InAl2Ga2Sb5 (Cc)

InAl2Ga2Sb5 was built from InAl4Sb5 (Imm2; itself a constructed crystal) by replacing 50% of the Al by Ga in an ordered pattern, then rearranging the Al and Ga atoms into a pattern of space group Cc.

Method
Structure relaxed by HSE06 in the program VASP. Relaxed separately: r2SCAN (VASP) and the machine-learned potential PET-OMat-S.

Computing times, on virtual CPUs of a shared Intel Xeon server
Method | k-points | One run
HSE06 (VASP) | 2×2×2 | not given
r2SCAN (VASP) | 3×3×3 | not given
TASK (GPAW) | 3×3×3 | 30 min on 4 CPUs
PET-OMat-S | n/a | under 1 s on 1 CPU
One run is the wall time to compute the 20-atom cell from scratch, at fixed geometry with those k-points, plus any analysis of its bands, orbitals and charges, which differs between methods. Semilocal runs correct the energies, forces and stresses of HSE06 (VASP) for a coarse k-mesh, and a single run's time leaves them out.

Spin-orbit coupling is left out of the properties listed below, though the crystal holds Sb. The HSE06 k-mesh is coarse, which can put its gap about 0.05 eV off.

Properties
Band gap (eV): HSE06 gives 1.13, r2SCAN gives 0.81
Formation energy (eV/atom): HSE06 gives −0.252, r2SCAN gives −0.233, PET-OMat-S gives −0.129
Volume per atom (Å³): HSE06 gives 30.21, r2SCAN gives 30.31, PET-OMat-S gives 31.31
Bulk modulus (GPa): PET-OMat-S gives 43

In HSE06 the gap is direct in this ordered cell; the valence edge is mainly Sb p; the conduction edge is mainly Sb s and Ga s. PBEsol in the program VASP disagrees on the band gap, giving 0.41 eV.

Stability
At 0 K, PET-OMat-S finds no imaginary vibration in a supercell of 80 atoms.

Structure
The crystal is monoclinic, Cc (No. 9), with a = 7.630 Å, b = 22.028 Å, c = 7.629 Å, β = 109.5°. Its sites are Al 4a (0.251, 0.4522, 0.500), 4a (0.250, 0.3523, 0.001); Ga 4a (0.250, 0.0476, 0.499), 4a (0.249, 0.1469, 0.000); In 4a (0.250, 0.2497, 0.500); Sb 4a (0.362, 0.2494, 0.888), 4a (0.379, 0.3551, 0.372), 4a (0.378, 0.1443, 0.371), 4a (0.378, 0.5502, 0.373), 4a (0.377, 0.0499, 0.872).